Relaxed structures from a DFT study of an O vacancy holding one H in amorphous In-Ga-Zn oxide (In:Ga:Zn = 5:1:6)

They can include metastable forms and reference structures, such as a clean host or a free molecule. Learned potentials proposed many of the starting structures, and made any amorphous part.

A periodic cell (Ga6HIn30O89Zn36, charge +1), relaxed in r2SCAN:
162
Lattice="12.7773 0 0 0 12.7773 0 0 0 12.7773" pbc="T T T"
In 2 4.602 0.077
Zn 5.135 8.648 0.071
O 12.534 3.991 0.168
O 7.648 0.18 0.278
Zn 4.226 12.005 0.357
In 1.119 8.502 0.545
Zn 9.082 11.6 0.587
In 8.41 5.157 0.699
O 4.315 4.092 0.831
O 7.8 7.077 0.786
O 9.279 9.737 0.769
Zn 5.082 2.332 1.108
O 10.278 1.777 1.21
O 10.475 5.51 1.392
O 2.57 12.559 1.38
Zn 11.739 0.008 1.473
O 12.541 10.901 1.653
O 6.84 2.286 1.763
In 11.078 9.378 1.774
In 1.987 1.862 1.899
In 11.398 3.354 1.859
O 5.541 8.78 1.955
O 5.376 11.94 2.013
Zn 6.828 0.392 2.098
O 2.02 4.175 2.184
O 12.735 1.599 2.338
O 10.029 12.126 2.277
In 6.418 6.921 2.389
O 1.904 8.9 2.406
Ga 3.801 4.723 2.533
O 7.483 5.009 2.606
O 4.42 6.407 2.571
O 12.263 7.583 2.703
Zn 3.725 8.3 2.745
O 3.905 1.837 2.786
Zn 9.525 1.153 2.962
Ga 11.161 6.158 3.041
Zn 1.112 10.722 3.014
Zn 5.946 10.327 3.06
Zn 7.427 3.171 3.302
In 3.69 12.35 3.324
O 11.944 4.529 3.459
O 7.948 0.231 3.744
O 9.384 2.972 3.68
O 10.229 9.489 3.703
O 4.07 10.298 3.784
Zn 9.052 11.222 3.752
Zn 1.024 4.263 3.906
O 1.575 12.402 4.088
O 7.444 10.123 4.245
Zn 0.122 1.095 4.254
O 3.985 4.208 4.291
Zn 8.317 5.471 4.34
O 9.919 6.553 4.322
O 7.195 7.156 4.325
Zn 8.732 8.384 4.304
In 0.936 7.805 4.353
Ga 4.484 2.406 4.596
O 1.441 2.504 4.591
O 3.126 7.651 4.629
O 4.95 0.497 4.804
O 0.628 9.928 4.779
O 6.366 2.756 4.974
O 1.34 5.74 5.133
O 11.265 1.223 5.282
In 7.09 0.811 5.516
In 11.351 9.721 5.495
In 10.108 3.098 5.617
In 3.727 9.38 5.614
In 3.443 5.777 5.69
O 9.575 11.136 5.76
O 12.129 7.827 5.866
O 8.39 4.621 6.12
Zn 10.785 6.468 6.118
In 1.267 11.573 6.101
Ga 1.966 2.268 6.318
O 3.798 2.318 6.38
O 5.498 5.672 6.399
In 6.793 7.249 6.42
O 8.577 8.405 6.378
In 7.603 10.344 6.396
Zn 6.567 3.971 6.502
O 11.263 4.563 6.527
O 3.231 11.155 6.461
Zn 4.352 12.686 6.539
O 8.776 1.576 6.71
Zn 0.347 5.168 6.702
O 5.53 8.92 6.714
In 10.479 12.71 6.733
O 12.086 11.197 6.92
O 6.525 12.095 6.878
O 1.399 0.681 7.068
O 2.574 8.26 7.215
O 1.042 3.429 7.409
H 10.835 2.143 7.747
O 3.227 5.067 7.672
Zn 8.887 5.281 7.933
O 10.247 6.698 8.021
Zn 4.485 2.357 8.314
O 4.356 0.39 8.428
O 5.999 3.581 8.42
Zn 4.997 5.303 8.368
O 0.715 6.098 8.449
In 4.27 8.531 8.448
In 12.306 2.564 8.521
O 7.484 6.71 8.505
Ga 1.33 7.869 8.537
O 8.065 10.113 8.466
In 8.966 8.229 8.616
Zn 12.607 10.426 8.712
Zn 5.761 11.852 8.695
O 9.896 12.728 8.788
In 8.94 1.784 8.906
O 1.623 11.036 8.896
In 2.194 0.288 9.044
O 8.891 3.843 9.199
In 2.024 4.362 9.223
Zn 11.749 6.516 9.248
O 12.469 8.483 9.214
O 4.673 10.323 9.351
O 4.851 6.849 9.488
O 2.949 2.378 9.565
O 0.254 1.013 9.733
O 2.541 8.339 9.913
In 9.049 11.053 10.019
O 0.143 3.795 10.076
O 11.295 10.768 10.083
Zn 7.104 3.765 10.191
Zn 6.603 6.892 10.366
O 6.871 11.843 10.383
O 7.535 1.806 10.585
O 9.424 8.893 10.606
In 2.81 10.417 10.596
In 11.46 12.741 10.626
O 10.645 2.114 10.714
Zn 10.223 4.129 10.697
O 10.878 5.91 10.842
Zn 5.946 10.178 10.839
Zn 3.267 6.89 10.894
O 2.975 4.971 11.02
Zn 11.414 9.042 10.988
O 2.635 12.529 11.134
Zn 3.33 1.607 11.347
O 6.611 5.185 11.344
O 6.664 8.533 11.427
Ga 6.592 0.478 11.546
In 0.102 2.346 11.619
O 9.641 12.357 11.607
O 1.39 10.101 12.089
O 4.443 10.375 12.136
O 8.996 3.764 12.193
O 4.988 1.046 12.288
In 9.12 1.685 12.285
Zn 4.981 5.344 12.297
O 12.534 0.376 12.44
Zn 8.4 8.512 12.363
O 2.041 2.44 12.593
In 11.854 6.093 12.631
O 4.156 7.057 12.559
O 1.124 6.505 12.745
O 11.792 8.303 12.744
Zn 1.297 11.929 12.722

A periodic cell (Ga6HIn30O89Zn36, charge +1), relaxed in HSE06:
162
Lattice="12.7773 0 0 0 12.7773 0 0 0 12.7773" pbc="T T T"
O 1.123 6.502 0.013
O 12.552 3.993 0.146
In 1.996 4.599 0.071
Zn 5.146 8.641 0.074
O 7.67 0.206 0.276
Zn 4.245 12 0.364
In 1.124 8.505 0.542
Zn 9.104 11.606 0.579
O 4.315 4.083 0.83
In 8.464 5.151 0.76
O 7.788 7.044 0.784
O 9.299 9.737 0.765
Zn 5.085 2.325 1.103
O 10.261 1.846 1.223
O 10.507 5.527 1.376
O 2.582 12.56 1.381
Zn 11.763 12.762 1.484
O 12.526 10.879 1.676
O 6.818 2.274 1.803
In 11.469 3.349 1.834
In 11.082 9.36 1.777
In 1.998 1.85 1.882
O 5.54 8.758 1.967
O 5.38 11.934 2.024
Zn 6.834 0.383 2.106
O 2.024 4.162 2.169
O 12.754 1.591 2.333
O 10.029 12.167 2.265
In 6.425 6.908 2.397
O 1.908 8.881 2.394
Ga 3.8 4.708 2.529
O 7.501 5.007 2.625
O 4.437 6.383 2.571
O 12.259 7.588 2.72
Zn 3.721 8.267 2.745
O 3.89 1.83 2.792
Zn 9.504 1.189 2.948
Ga 11.172 6.154 3.039
Zn 1.125 10.699 3.01
Zn 5.934 10.308 3.072
Zn 7.412 3.171 3.328
In 3.695 12.347 3.323
O 11.96 4.527 3.423
O 9.351 2.966 3.745
O 10.237 9.503 3.7
Zn 9.069 11.239 3.749
O 7.953 0.233 3.759
O 4.061 10.301 3.793
Zn 1.035 4.261 3.903
O 1.577 12.394 4.084
O 7.457 10.137 4.246
Zn 0.124 1.108 4.26
O 3.972 4.201 4.287
O 9.923 6.563 4.301
O 7.193 7.161 4.324
Zn 8.73 8.399 4.309
Zn 8.326 5.484 4.364
In 0.926 7.796 4.363
Ga 4.469 2.397 4.6
O 1.433 2.507 4.607
O 3.107 7.638 4.637
O 4.938 0.491 4.806
O 0.64 9.917 4.777
O 6.345 2.743 4.994
O 1.334 5.736 5.135
O 11.292 1.239 5.342
In 7.087 0.816 5.516
In 11.371 9.73 5.475
In 3.704 9.368 5.605
In 10.096 3.09 5.652
In 3.431 5.76 5.686
O 9.605 11.145 5.758
O 12.114 7.839 5.851
O 8.375 4.628 6.137
Zn 10.771 6.481 6.112
In 1.267 11.576 6.08
Ga 1.957 2.258 6.326
O 3.782 2.315 6.373
O 5.48 5.692 6.388
In 6.761 7.274 6.409
O 8.542 8.417 6.377
In 7.641 10.37 6.381
Zn 6.548 3.986 6.498
O 11.253 4.58 6.489
O 3.209 11.133 6.456
Zn 4.346 12.652 6.532
O 8.772 1.569 6.725
Zn 0.343 5.151 6.71
O 5.486 8.911 6.708
In 10.496 12.706 6.744
O 12.102 11.189 6.908
O 6.536 12.091 6.864
O 1.413 0.664 7.071
O 2.548 8.273 7.224
O 1.026 3.409 7.415
O 3.208 5.052 7.661
H 10.821 2.202 7.777
Zn 8.862 5.296 7.943
O 10.224 6.716 8.018
Zn 4.472 2.347 8.295
O 4.356 0.378 8.414
O 5.976 3.584 8.406
Zn 4.978 5.31 8.355
In 4.239 8.55 8.436
O 8.118 10.143 8.441
In 12.319 2.535 8.534
O 0.707 6.094 8.454
O 7.47 6.739 8.488
Ga 1.325 7.859 8.55
In 8.945 8.241 8.606
Zn 12.619 10.432 8.715
Zn 5.764 11.849 8.694
O 9.923 12.755 8.787
In 8.942 1.789 8.899
O 1.633 11.038 8.93
In 2.201 0.276 9.044
O 8.892 3.838 9.198
In 2.018 4.349 9.218
Zn 11.733 6.528 9.232
O 12.469 8.487 9.216
O 4.674 10.316 9.354
O 4.83 6.872 9.453
O 2.947 2.365 9.559
O 0.251 0.993 9.736
O 2.532 8.341 9.919
In 9.073 11.061 10.007
O 0.161 3.764 10.069
O 11.305 10.788 10.087
Zn 7.089 3.751 10.172
Zn 6.572 6.901 10.351
O 6.881 11.839 10.383
O 7.555 1.797 10.572
O 9.419 8.907 10.587
In 2.817 10.41 10.605
In 11.457 12.749 10.642
Zn 10.189 4.137 10.716
O 10.664 2.123 10.763
O 10.904 5.898 10.845
Zn 5.944 10.18 10.842
Zn 3.286 6.884 10.879
O 2.931 4.975 11.012
Zn 11.404 9.047 10.98
O 2.645 12.527 11.128
Zn 3.338 1.6 11.343
O 6.546 5.18 11.269
O 6.671 8.537 11.428
Ga 6.619 0.477 11.541
In 0.111 2.341 11.612
O 9.637 12.361 11.594
O 1.42 10.103 12.111
O 4.449 10.371 12.137
O 8.935 3.778 12.195
O 5.009 1.039 12.277
In 9.132 1.704 12.29
Zn 4.983 5.338 12.306
O 12.537 0.378 12.444
Zn 8.397 8.507 12.374
O 4.164 7.053 12.547
O 2.041 2.436 12.591
In 11.873 6.104 12.619
O 11.806 8.307 12.742
Zn 1.325 11.947 12.695

A periodic cell (Ga6HIn30O89Zn36, charge -1), relaxed in r2SCAN:
162
Lattice="12.7773 0 0 0 12.7773 0 0 0 12.7773" pbc="T T T"
O 12.586 4.007 0.074
In 1.994 4.59 0.053
O 1.124 6.508 0.05
Zn 5.109 8.737 0.078
O 7.647 0.171 0.334
Zn 4.278 12.037 0.364
In 1.167 8.529 0.475
In 8.452 5.229 0.723
Zn 9.1 11.603 0.663
O 4.228 4.114 0.809
O 9.314 9.75 0.831
O 7.988 7.195 0.904
Zn 5.04 2.37 1.075
O 10.533 5.512 1.373
O 2.605 12.549 1.356
O 10.002 2.088 1.499
Zn 11.841 12.639 1.461
O 12.587 10.795 1.647
O 6.789 2.308 1.71
In 2.005 1.848 1.845
In 11.526 3.382 1.768
In 11.099 9.318 1.806
O 5.558 8.813 1.954
O 5.414 11.977 2.031
Zn 6.881 0.436 2.156
O 12.748 1.569 2.192
O 1.981 4.168 2.173
O 4.485 6.383 2.328
O 1.952 8.899 2.335
O 10.108 12.19 2.267
In 6.504 6.998 2.411
O 7.382 5.051 2.52
Ga 3.755 4.74 2.551
O 12.264 7.569 2.713
Zn 3.739 8.256 2.678
O 3.892 1.868 2.777
Zn 1.175 10.657 2.993
Ga 11.171 6.129 3.052
Zn 5.985 10.356 3.076
Zn 9.729 1.214 3.199
Zn 7.329 3.207 3.242
In 3.707 12.351 3.316
O 11.961 4.5 3.444
O 10.256 9.55 3.737
O 8.023 0.368 3.776
O 4.107 10.297 3.772
Zn 9.156 11.327 3.807
Zn 1.04 4.247 3.926
O 9.107 3.453 3.973
O 1.573 12.364 4.049
Zn 0.093 1.046 4.119
O 7.516 10.223 4.233
O 3.885 4.271 4.309
Zn 8.409 5.365 4.303
O 9.912 6.607 4.275
O 7.235 7.201 4.316
Zn 8.752 8.419 4.288
In 0.915 7.771 4.362
O 1.389 2.441 4.526
O 3.118 7.603 4.53
Ga 4.427 2.451 4.589
O 11.033 1.256 4.735
O 0.654 9.871 4.748
O 4.942 0.518 4.792
O 6.274 2.837 4.939
O 1.282 5.728 5.164
In 7.076 0.922 5.524
In 11.357 9.713 5.532
In 10.177 3.031 5.648
In 3.825 9.28 5.567
In 3.34 5.826 5.821
O 9.668 11.279 5.829
O 12.105 7.801 5.879
Zn 10.637 6.547 6.138
In 1.329 11.488 6.065
Ga 1.907 2.224 6.264
O 3.723 2.324 6.333
O 8.074 5.207 6.298
In 6.913 7.14 6.42
O 8.651 8.473 6.39
In 7.693 10.409 6.386
O 3.286 11.044 6.427
Zn 6.484 4.061 6.461
O 11.129 4.64 6.459
O 5.342 5.792 6.479
Zn 4.382 12.603 6.501
O 8.599 1.883 6.705
Zn 0.208 5.133 6.689
O 5.6 8.854 6.686
In 10.755 0.022 6.83
O 6.544 12.134 6.843
O 12.192 11.08 6.934
O 1.466 0.597 7.008
O 2.674 8.038 7.157
O 0.872 3.337 7.3
O 3.15 4.927 7.727
Zn 8.784 5.359 8.127
O 10.206 6.75 8.066
Zn 4.445 2.326 8.246
In 12.146 2.232 8.28
O 5.962 3.491 8.283
O 4.348 0.341 8.38
Zn 4.941 5.16 8.414
O 0.657 6.073 8.404
In 4.381 8.404 8.411
H 10.489 2.896 8.476
Ga 1.373 7.805 8.505
O 8.007 10.183 8.484
In 8.96 8.323 8.645
O 7.462 6.866 8.655
Zn 12.674 10.406 8.748
Zn 5.779 11.827 8.665
In 8.699 1.95 8.822
O 1.704 10.981 8.846
O 9.702 0.118 8.902
In 2.19 0.251 9.007
In 1.826 4.247 9.162
Zn 11.73 6.554 9.248
O 12.541 8.471 9.245
O 4.751 10.234 9.307
O 8.751 3.976 9.418
O 2.896 2.319 9.513
O 4.859 6.723 9.533
O 0.224 0.909 9.703
O 2.614 8.301 9.835
O 12.73 3.632 9.915
O 11.269 10.813 10.003
In 8.997 11.167 10.014
Zn 6.588 6.897 10.444
O 6.837 11.898 10.397
In 2.889 10.376 10.528
Zn 10.436 4.016 10.637
O 9.406 8.986 10.634
O 7.546 1.866 10.729
In 11.384 12.77 10.665
Zn 7.392 3.869 10.839
O 10.897 5.88 10.836
Zn 3.261 6.772 10.812
Zn 6.001 10.182 10.819
O 2.726 4.949 10.927
Zn 11.394 9.124 10.986
O 10.758 2.088 11.115
O 2.677 12.509 11.079
Zn 3.349 1.597 11.286
In 0.141 2.303 11.538
O 6.659 8.555 11.506
Ga 6.608 0.506 11.598
O 6.621 5.365 11.708
O 9.632 12.323 11.697
O 1.437 10.104 12.003
O 4.482 10.442 12.101
O 8.959 3.816 12.171
O 4.974 1.063 12.291
O 12.572 0.303 12.441
In 9.133 1.703 12.45
Zn 8.434 8.565 12.384
O 2.056 2.408 12.546
O 4.006 7.231 12.504
In 11.872 6.135 12.606
Zn 1.384 11.943 12.614
Zn 5.019 5.644 12.72
O 11.815 8.335 12.71

A periodic cell (Ga6HIn30O89Zn36, charge -1), relaxed in HSE06:
162
Lattice="12.7773 0 0 0 12.7773 0 0 0 12.7773" pbc="T T T"
In 1.98 4.592 0.049
O 12.591 4.005 0.062
O 1.12 6.512 0.064
Zn 5.122 8.713 0.083
O 7.672 0.197 0.333
Zn 4.299 12.025 0.372
In 1.157 8.533 0.471
In 8.479 5.223 0.738
Zn 9.119 11.6 0.657
O 4.235 4.102 0.817
O 9.324 9.741 0.836
O 7.944 7.163 0.872
Zn 5.04 2.353 1.08
O 10.546 5.542 1.356
O 2.62 12.55 1.355
O 10.011 2.127 1.498
Zn 11.852 12.634 1.463
O 6.77 2.3 1.748
O 12.568 10.79 1.669
In 2.016 1.837 1.82
In 11.558 3.378 1.75
In 11.101 9.314 1.813
O 5.554 8.794 1.967
O 5.424 11.972 2.044
Zn 6.893 0.432 2.164
O 12.771 1.573 2.182
O 1.985 4.161 2.155
O 1.971 8.911 2.296
O 10.102 12.217 2.258
O 4.486 6.374 2.389
In 6.496 6.978 2.409
Ga 3.751 4.734 2.543
O 7.405 5.052 2.519
O 12.269 7.579 2.736
Zn 3.727 8.231 2.685
O 3.872 1.856 2.783
Ga 11.176 6.134 3.042
Zn 1.187 10.637 2.984
Zn 5.979 10.336 3.092
Zn 9.724 1.242 3.194
Zn 7.323 3.218 3.26
In 3.715 12.349 3.316
O 11.976 4.51 3.399
O 10.264 9.558 3.739
O 8.028 0.384 3.797
O 4.107 10.305 3.794
Zn 9.175 11.343 3.805
Zn 1.044 4.242 3.915
O 9.09 3.455 4.015
O 1.577 12.356 4.042
Zn 0.097 1.068 4.112
O 7.532 10.248 4.242
O 3.861 4.255 4.299
Zn 8.417 5.375 4.317
O 9.917 6.61 4.261
O 7.232 7.213 4.301
Zn 8.748 8.432 4.3
In 0.891 7.757 4.399
O 3.068 7.605 4.548
O 1.377 2.449 4.552
Ga 4.413 2.443 4.594
O 11.034 1.282 4.716
O 0.662 9.861 4.742
O 4.926 0.519 4.8
O 6.256 2.831 4.951
O 1.268 5.715 5.17
In 7.073 0.937 5.532
In 11.38 9.725 5.514
In 3.795 9.272 5.567
In 10.167 3.007 5.668
In 3.324 5.804 5.799
O 9.723 11.291 5.831
O 12.08 7.815 5.878
In 1.335 11.492 6.04
Zn 10.63 6.538 6.135
Ga 1.905 2.217 6.278
O 3.714 2.338 6.334
O 8.036 5.242 6.3
O 11.125 4.628 6.432
In 6.873 7.157 6.399
O 8.603 8.491 6.389
In 7.758 10.456 6.378
O 3.268 11.029 6.428
Zn 6.464 4.072 6.466
O 5.311 5.799 6.452
Zn 4.374 12.579 6.5
O 8.573 1.908 6.726
Zn 0.208 5.102 6.709
O 5.532 8.818 6.688
In 10.818 0.019 6.847
O 6.563 12.136 6.832
O 12.227 11.06 6.924
O 1.502 0.579 7.01
O 2.628 8.075 7.178
O 0.866 3.312 7.321
O 3.107 4.95 7.717
Zn 8.745 5.379 8.127
O 10.176 6.769 8.06
Zn 4.444 2.32 8.24
In 12.154 2.195 8.284
O 5.926 3.523 8.286
O 4.36 0.336 8.372
Zn 4.902 5.187 8.391
O 0.638 6.067 8.416
In 4.335 8.42 8.409
H 10.513 2.918 8.483
Ga 1.358 7.792 8.526
O 8.05 10.212 8.466
O 7.439 6.89 8.642
In 8.928 8.332 8.634
Zn 5.787 11.821 8.665
In 8.755 1.948 8.826
Zn 12.687 10.408 8.755
O 9.72 0.115 8.916
O 1.713 10.989 8.886
In 2.201 0.244 9.011
In 1.823 4.238 9.169
Zn 11.703 6.568 9.231
O 12.532 8.472 9.249
O 4.743 10.229 9.313
O 8.769 3.973 9.401
O 2.901 2.311 9.514
O 4.834 6.748 9.512
O 0.23 0.895 9.715
O 12.747 3.604 9.917
O 2.592 8.299 9.855
O 11.282 10.824 10.012
In 9.017 11.172 10.01
Zn 6.56 6.911 10.431
O 6.847 11.89 10.404
In 2.887 10.371 10.542
Zn 10.443 4.014 10.63
O 9.401 8.993 10.614
O 7.578 1.854 10.714
In 11.391 12.769 10.675
Zn 7.409 3.858 10.81
O 10.922 5.873 10.839
Zn 3.265 6.777 10.824
Zn 5.982 10.19 10.827
O 2.708 4.953 10.933
Zn 11.384 9.122 10.979
O 10.767 2.084 11.13
O 2.695 12.507 11.077
Zn 3.361 1.589 11.287
In 0.15 2.294 11.531
O 6.663 8.565 11.499
Ga 6.638 0.51 11.592
O 6.606 5.346 11.636
O 9.641 12.317 11.693
O 1.448 10.105 12.017
O 4.474 10.423 12.113
O 8.948 3.817 12.178
O 4.999 1.055 12.283
O 12.581 0.305 12.441
Zn 8.429 8.564 12.387
In 9.151 1.714 12.455
O 2.057 2.409 12.541
O 4.047 7.185 12.511
In 11.883 6.142 12.598
Zn 1.403 11.952 12.599
Zn 5.028 5.575 12.656
O 11.818 8.337 12.716

A periodic cell (Ga6In30O90Zn36), relaxed in r2SCAN:
162
Lattice="12.7773 0 0 0 12.7773 0 0 0 12.7773" pbc="T T T"
O 1.126 6.56 0.038
O 12.568 4.025 0.086
In 1.99 4.632 0.083
Zn 5.122 8.675 0.083
O 7.647 0.211 0.29
Zn 4.24 12.042 0.317
In 1.076 8.576 0.578
Zn 9.073 11.629 0.65
In 8.437 5.197 0.659
O 7.865 7.135 0.819
O 9.239 9.764 0.829
O 4.258 4.128 0.852
Zn 5.023 2.356 1.091
O 10.506 5.54 1.349
O 10.025 2.046 1.448
O 2.576 12.569 1.365
Zn 11.787 12.678 1.489
O 6.772 2.311 1.727
O 12.556 10.815 1.655
In 11.478 3.409 1.778
In 11.035 9.365 1.802
In 1.967 1.87 1.882
O 5.521 8.785 1.965
O 5.383 11.97 1.987
Zn 6.855 0.427 2.1
O 12.707 1.6 2.23
O 1.973 4.186 2.181
O 10.069 12.197 2.274
In 6.44 6.932 2.388
O 1.914 8.943 2.419
O 7.45 5.013 2.512
Ga 3.745 4.752 2.573
O 4.426 6.412 2.583
O 12.252 7.626 2.696
O 3.864 1.871 2.778
Zn 3.719 8.3 2.768
Ga 11.171 6.174 3.018
Zn 5.945 10.348 3.037
Zn 1.116 10.727 3.033
Zn 9.677 1.256 3.227
Zn 7.348 3.183 3.263
In 3.686 12.355 3.289
O 11.96 4.551 3.414
O 7.981 0.321 3.726
O 10.207 9.557 3.725
O 4.088 10.329 3.809
Zn 9.056 11.3 3.762
Zn 1.025 4.31 3.935
O 9.183 3.284 3.967
O 1.537 12.444 4.062
Zn 0.024 1.092 4.154
O 9.908 6.612 4.248
O 7.448 10.178 4.215
O 3.814 4.232 4.339
Zn 8.439 5.342 4.262
O 7.235 7.153 4.277
Zn 8.713 8.409 4.255
In 0.888 7.863 4.379
O 1.321 2.492 4.55
Ga 4.425 2.445 4.577
O 3.071 7.71 4.63
O 4.922 0.514 4.755
O 0.577 9.984 4.798
O 10.996 1.13 4.87
O 6.266 2.819 4.928
O 1.274 5.803 5.156
In 6.99 0.829 5.46
In 11.29 9.797 5.532
In 3.762 9.402 5.646
In 10.159 3.057 5.758
In 3.359 5.866 5.774
O 9.529 11.192 5.797
O 12.073 7.904 5.884
Zn 10.645 6.609 6.104
In 1.218 11.642 6.076
O 8.125 5.086 6.234
O 3.736 2.236 6.347
Ga 1.926 2.304 6.253
O 11.146 4.729 6.449
O 5.373 5.752 6.421
In 6.911 7.097 6.373
O 8.604 8.427 6.37
In 7.537 10.309 6.378
O 3.171 11.201 6.427
Zn 6.495 4.013 6.464
Zn 4.353 12.688 6.509
In 10.412 0.022 6.749
O 8.498 1.636 6.659
Zn 0.212 5.234 6.702
O 5.588 8.865 6.682
O 6.424 12.053 6.809
O 12.053 11.302 6.926
O 1.254 0.779 7.115
O 2.66 8.198 7.226
O 1.015 3.51 7.297
O 10.808 2.001 7.539
O 3.214 5.047 7.724
Zn 8.888 5.329 8.034
O 10.224 6.793 8.049
Zn 4.469 2.367 8.296
O 5.984 3.536 8.324
O 4.356 0.381 8.415
In 12.568 2.294 8.425
Zn 5.012 5.234 8.396
O 0.698 6.139 8.442
In 4.387 8.441 8.443
Ga 1.379 7.888 8.549
O 7.954 10.142 8.482
O 7.479 6.762 8.602
In 8.914 8.296 8.632
Zn 12.61 10.478 8.701
Zn 5.773 11.825 8.664
In 8.862 1.841 8.756
O 9.732 12.73 8.842
O 1.655 11.006 8.869
In 2.26 0.229 9.037
In 1.941 4.389 9.199
Zn 11.74 6.618 9.227
O 12.526 8.539 9.217
O 8.994 3.86 9.251
O 4.692 10.281 9.32
O 2.888 2.36 9.518
O 4.868 6.77 9.545
O 0.314 0.867 9.819
O 2.603 8.316 9.911
O 0.072 3.682 9.981
O 11.266 10.794 10.035
In 8.979 11.104 10.026
Zn 6.621 6.904 10.41
O 6.83 11.886 10.393
O 7.618 1.83 10.632
Zn 7.492 3.825 10.603
Zn 10.491 4.048 10.641
O 9.396 8.958 10.625
In 2.837 10.371 10.576
In 11.406 12.739 10.668
O 10.936 5.904 10.813
Zn 5.946 10.2 10.838
Zn 3.291 6.842 10.897
O 10.777 2.077 10.959
O 2.853 4.968 10.999
Zn 11.396 9.108 10.981
O 2.706 12.507 11.133
Zn 3.336 1.631 11.303
Ga 6.615 0.537 11.55
O 6.683 5.266 11.518
O 6.645 8.561 11.458
In 0.141 2.302 11.605
O 9.632 12.331 11.672
O 9.003 3.811 12.089
O 1.387 10.114 12.054
O 4.438 10.384 12.13
O 4.986 1.09 12.262
In 9.164 1.701 12.377
Zn 8.395 8.559 12.378
O 12.537 0.326 12.479
Zn 5.059 5.422 12.469
O 2.057 2.438 12.58
In 11.871 6.157 12.603
O 4.143 7.076 12.576
O 11.763 8.349 12.727
Zn 1.346 11.95 12.659

A periodic cell (Ga6HIn30O89Zn36, charge +1), relaxed in r2SCAN:
162
Lattice="12.7773 0 0 0 12.7773 0 0 0 12.7773" pbc="T T T"
O 12.532 4.007 0.082
In 1.983 4.617 0.056
O 1.121 6.537 0.052
Zn 5.139 8.643 0.088
O 7.651 0.183 0.303
Zn 4.26 12.008 0.373
In 1.101 8.549 0.578
Zn 9.073 11.589 0.641
In 8.43 5.163 0.695
O 4.323 4.097 0.812
O 7.763 7.065 0.776
O 9.238 9.717 0.829
Zn 5.082 2.324 1.102
O 10.258 1.776 1.345
O 10.494 5.549 1.398
O 2.595 12.556 1.375
Zn 11.729 0.031 1.471
O 12.557 10.911 1.645
O 6.842 2.304 1.741
In 11.43 3.383 1.792
In 11.063 9.424 1.803
In 2.005 1.859 1.851
O 5.557 8.783 1.975
O 5.417 11.966 2.032
Zn 6.89 0.417 2.138
O 2.027 4.167 2.155
O 12.764 1.631 2.296
O 10.055 12.099 2.306
In 6.429 6.917 2.42
O 1.92 8.93 2.43
Ga 3.799 4.724 2.516
O 7.481 5.016 2.601
O 4.418 6.411 2.564
O 12.259 7.625 2.724
O 3.909 1.849 2.783
Zn 3.744 8.326 2.762
Ga 11.186 6.173 3.046
Zn 1.13 10.771 3.004
Zn 5.967 10.343 3.074
Zn 9.712 1.16 3.201
Zn 7.414 3.162 3.293
In 3.714 12.371 3.325
O 11.957 4.534 3.429
O 10.231 9.509 3.743
O 7.998 0.282 3.785
O 9.322 3.081 3.77
O 4.095 10.323 3.802
Zn 9.063 11.253 3.794
Zn 1.03 4.267 3.873
O 1.592 12.444 4.076
Zn 0.109 1.128 4.207
O 3.984 4.218 4.278
Zn 8.363 5.419 4.336
O 9.921 6.569 4.308
In 0.95 7.864 4.335
Zn 8.721 8.404 4.295
O 7.46 10.132 4.281
O 7.219 7.136 4.351
Ga 4.489 2.42 4.601
O 1.418 2.52 4.593
O 3.155 7.69 4.638
O 4.965 0.517 4.811
O 0.64 9.978 4.769
O 11.095 1.16 5.007
O 6.364 2.775 4.997
O 1.354 5.789 5.054
In 7.093 0.823 5.549
In 11.374 9.802 5.502
In 3.753 9.41 5.64
In 10.004 3.037 5.7
In 3.466 5.805 5.652
O 9.596 11.189 5.81
O 12.153 7.901 5.895
Zn 10.656 6.739 6.113
In 1.287 11.617 6.082
O 8.401 4.64 6.187
Ga 1.957 2.31 6.317
O 3.789 2.33 6.382
O 11.299 4.689 6.394
O 5.489 5.689 6.428
In 6.803 7.262 6.428
O 8.637 8.382 6.4
In 7.649 10.358 6.431
Zn 6.552 3.984 6.522
O 3.239 11.187 6.468
Zn 4.372 12.706 6.549
Zn 0.507 5.275 6.685
O 5.548 8.925 6.738
In 10.524 0.009 6.77
O 8.764 1.582 6.774
O 12.118 11.254 6.924
O 6.518 12.087 6.888
O 1.379 0.718 7.07
O 2.593 8.271 7.229
H 11.044 4.702 7.33
O 0.939 3.443 7.35
O 3.125 5.056 7.614
Zn 8.725 5.308 8.034
O 10.23 6.626 8.028
In 12.161 2.308 8.3
Zn 4.461 2.366 8.325
O 4.356 0.401 8.442
O 5.967 3.607 8.446
Zn 4.879 5.275 8.36
O 0.687 6.137 8.443
O 7.458 6.763 8.536
In 4.288 8.52 8.472
O 8.053 10.088 8.494
Ga 1.342 7.904 8.552
In 8.985 8.226 8.656
Zn 12.615 10.462 8.716
Zn 5.761 11.86 8.71
O 9.858 12.687 8.822
O 1.645 11.021 8.893
In 2.185 0.278 9.044
In 9.04 1.795 9.007
In 1.86 4.307 9.175
O 12.47 8.505 9.215
O 8.921 3.865 9.257
Zn 11.749 6.57 9.286
O 4.68 10.322 9.364
O 2.898 2.379 9.547
O 4.835 6.81 9.496
O 0.242 0.964 9.734
O 12.686 3.702 9.9
O 2.556 8.335 9.932
In 9.035 11.053 10.046
O 11.298 10.762 10.084
Zn 7.099 3.747 10.203
Zn 6.576 6.886 10.393
O 6.867 11.853 10.4
O 7.551 1.826 10.635
O 9.431 8.888 10.633
In 2.82 10.414 10.607
Zn 10.359 4.101 10.704
In 11.447 12.718 10.677
O 10.588 2.033 10.776
O 2.77 4.981 10.937
O 10.881 5.95 10.859
Zn 3.259 6.837 10.884
Zn 5.949 10.187 10.858
Zn 11.427 9.07 11.012
O 2.645 12.528 11.131
Zn 3.336 1.606 11.329
O 6.673 5.178 11.379
O 6.66 8.535 11.434
In 0.118 2.349 11.515
Ga 6.607 0.491 11.564
O 9.642 12.305 11.666
O 1.387 10.118 12.089
O 4.447 10.369 12.159
O 4.986 1.047 12.287
O 9.145 3.77 12.258
In 9.123 1.688 12.386
Zn 5.112 5.395 12.423
Zn 8.395 8.511 12.382
O 12.544 0.404 12.454
O 4.18 7.038 12.533
O 2.037 2.45 12.551
In 11.856 6.144 12.643
Zn 1.307 11.954 12.708
O 11.784 8.345 12.768
